Relaxed structures from a DFT study of these cases:
- Zn in place of one Al atom in the top plane of the Al-terminated RuAl(100) surface
- Zn in place of one Al atom 2.8 Å below the Al-terminated RuAl(100) surface
- Zn in place of one Al atom 5.8 Å below the Al-terminated RuAl(100) surface

They can include metastable forms, forms that only their symmetry keeps from distorting, and reference structures, such as a clean host or a free molecule. Many lattices were held, and may come from another functional. Learned potentials proposed many of the starting structures, and made any amorphous part.

A slab (39 Al, 32 Ru and 1 Zn atoms), relaxed in rev-vdW-DF2 with the first 24 atoms held:
72
Lattice="8.4615 0 0 0 8.4615 0 0 0 25.5" pbc="T T F"
Al 0 0 5.5
Al 4.231 0 5.5
Al 2.115 2.115 5.5
Al 6.346 2.115 5.5
Al 0 4.231 5.5
Al 4.231 4.231 5.5
Al 2.115 6.346 5.5
Al 6.346 6.346 5.5
Ru 2.115 0 6.996
Ru 6.346 0 6.996
Ru 0 2.115 6.996
Ru 4.231 2.115 6.996
Ru 2.115 4.231 6.996
Ru 6.346 4.231 6.996
Ru 0 6.346 6.996
Ru 4.231 6.346 6.996
Al 0 0 8.492
Al 4.231 0 8.492
Al 2.115 2.115 8.492
Al 6.346 2.115 8.492
Al 0 4.231 8.492
Al 4.231 4.231 8.492
Al 2.115 6.346 8.492
Al 6.346 6.346 8.492
Ru 2.115 0 9.989
Ru 6.346 0 9.989
Ru 0 2.115 9.987
Ru 4.231 2.115 9.989
Ru 2.116 4.231 9.987
Ru 6.346 4.231 9.988
Ru 0 6.347 9.987
Ru 4.231 6.346 9.989
Al 0 0 11.477
Al 4.23 0 11.479
Al 2.115 2.115 11.477
Al 6.345 2.115 11.477
Al 0 4.231 11.476
Al 4.23 4.231 11.477
Al 2.115 6.347 11.477
Al 6.345 6.347 11.477
Ru 2.112 0.001 12.97
Ru 6.348 0.001 12.969
Ru -0.001 2.117 12.968
Ru 4.23 2.118 12.97
Ru 2.114 4.231 12.968
Ru 6.346 4.231 12.968
Ru -0.001 6.346 12.968
Ru 4.23 6.344 12.969
Al 4.23 0.001 14.463
Al 8.46 0.001 14.461
Al 2.113 2.117 14.454
Al 6.346 2.117 14.454
Al -0.001 4.231 14.452
Al 4.23 4.232 14.461
Al 2.113 6.346 14.454
Al 6.346 6.346 14.454
Ru 2.124 0.001 15.994
Ru 6.335 0.001 15.994
Ru 4.229 2.106 15.994
Ru 8.46 2.121 16.008
Ru 2.11 4.232 16.008
Ru 6.35 4.232 16.008
Ru 8.46 6.342 16.009
Ru 4.23 6.357 15.994
Al -0.001 0 17.248
Al 4.23 4.231 17.248
Al 2.127 2.104 17.27
Al 6.332 2.103 17.27
Al 0 4.231 17.277
Al 2.127 6.36 17.271
Al 6.332 6.36 17.271
Zn 4.23 0.001 17.456

A slab (39 Al, 32 Ru and 1 Zn atoms), relaxed in rev-vdW-DF2 with the first 24 atoms held:
72
Lattice="8.4615 0 0 0 8.4615 0 0 0 25.5" pbc="T T F"
Al 0 0 5.5
Al 4.231 0 5.5
Al 2.115 2.115 5.5
Al 6.346 2.115 5.5
Al 0 4.231 5.5
Al 4.231 4.231 5.5
Al 2.115 6.346 5.5
Al 6.346 6.346 5.5
Ru 2.115 0 6.996
Ru 6.346 0 6.996
Ru 0 2.115 6.996
Ru 4.231 2.115 6.996
Ru 2.115 4.231 6.996
Ru 6.346 4.231 6.996
Ru 0 6.346 6.996
Ru 4.231 6.346 6.996
Al 0 0 8.492
Al 4.231 0 8.492
Al 2.115 2.115 8.492
Al 6.346 2.115 8.492
Al 0 4.231 8.492
Al 4.231 4.231 8.492
Al 2.115 6.346 8.492
Al 6.346 6.346 8.492
Ru 2.114 0 9.986
Ru 6.348 0 9.986
Ru 0 2.117 9.987
Ru 4.231 2.117 9.986
Ru 2.114 4.231 9.987
Ru 6.348 4.231 9.987
Ru 0 6.345 9.987
Ru 4.231 6.345 9.986
Al 0 0 11.478
Al 4.231 0 11.475
Al 2.116 2.115 11.476
Al 6.346 2.115 11.476
Al 0 4.231 11.482
Al 4.231 4.231 11.478
Al 2.115 6.347 11.477
Al 6.346 6.347 11.477
Ru 2.115 0.001 12.968
Ru 6.345 0.001 12.968
Ru 0 2.115 12.967
Ru 4.23 2.116 12.968
Ru 2.116 4.231 12.967
Ru 6.345 4.231 12.967
Ru 0 6.348 12.967
Ru 4.23 6.347 12.968
Al 0 4.231 14.449
Al 0 0.001 14.454
Zn 4.23 0.001 14.477
Al 2.115 2.116 14.457
Al 6.346 2.116 14.457
Al 4.231 4.232 14.454
Al 2.115 6.347 14.457
Al 6.346 6.347 14.457
Ru 2.106 0 16.026
Ru 6.355 0.001 16.026
Ru 0.001 2.12 16.011
Ru 4.231 2.125 16.026
Ru 2.111 4.231 16.011
Ru 6.351 4.232 16.011
Ru 0 6.342 16.011
Ru 4.231 6.338 16.025
Al 0.001 0 17.27
Al 4.231 0 17.266
Al 2.114 2.118 17.275
Al 6.35 2.119 17.275
Al 0.001 4.23 17.276
Al 4.232 4.231 17.27
Al 2.113 6.343 17.275
Al 6.349 6.344 17.275

A slab (39 Al, 32 Ru and 1 Zn atoms), relaxed in rev-vdW-DF2 with the first 24 atoms held:
72
Lattice="8.4615 0 0 0 8.4615 0 0 0 25.5" pbc="T T F"
Al 0 0 5.5
Al 4.231 0 5.5
Al 2.115 2.115 5.5
Al 6.346 2.115 5.5
Al 0 4.231 5.5
Al 4.231 4.231 5.5
Al 2.115 6.346 5.5
Al 6.346 6.346 5.5
Ru 2.115 0 6.996
Ru 6.346 0 6.996
Ru 0 2.115 6.996
Ru 4.231 2.115 6.996
Ru 2.115 4.231 6.996
Ru 6.346 4.231 6.996
Ru 0 6.346 6.996
Ru 4.231 6.346 6.996
Al 0 0 8.492
Al 4.231 0 8.492
Al 2.115 2.115 8.492
Al 6.346 2.115 8.492
Al 0 4.231 8.492
Al 4.231 4.231 8.492
Al 2.115 6.346 8.492
Al 6.346 6.346 8.492
Ru 2.121 0 9.988
Ru 6.34 0 9.988
Ru 0 2.122 9.988
Ru 4.231 2.116 9.984
Ru 2.115 4.231 9.984
Ru 6.346 4.231 9.984
Ru 0 6.34 9.988
Ru 4.231 6.346 9.984
Zn 0 0.001 11.479
Al 4.23 0.001 11.478
Al 2.118 2.12 11.479
Al 6.342 2.12 11.479
Al 4.23 4.232 11.48
Al 8.461 4.232 11.478
Al 2.118 6.344 11.479
Al 6.342 6.344 11.479
Ru 2.123 0.002 12.971
Ru 6.337 0.002 12.971
Ru 4.229 2.117 12.976
Ru 8.461 2.125 12.971
Ru 2.114 4.233 12.976
Ru 6.345 4.233 12.976
Ru 4.229 6.349 12.976
Ru 8.461 6.34 12.971
Al -0.001 0.001 14.455
Al 4.23 0.002 14.462
Al 2.113 2.115 14.46
Al 6.347 2.115 14.46
Al 4.23 4.232 14.458
Al 8.46 4.232 14.462
Al 2.113 6.35 14.461
Al 6.347 6.35 14.461
Ru 2.116 0.001 16.022
Ru 6.345 0.001 16.022
Ru 0 2.117 16.022
Ru 4.23 2.117 16.021
Ru 2.115 4.232 16.021
Ru 6.346 4.232 16.021
Ru 0 6.346 16.022
Ru 4.23 6.347 16.021
Al 0 0 17.276
Al 4.231 0 17.279
Al 2.116 2.115 17.28
Al 6.347 2.115 17.28
Al 0.001 4.231 17.279
Al 4.232 4.231 17.279
Al 2.115 6.346 17.281
Al 6.347 6.346 17.28
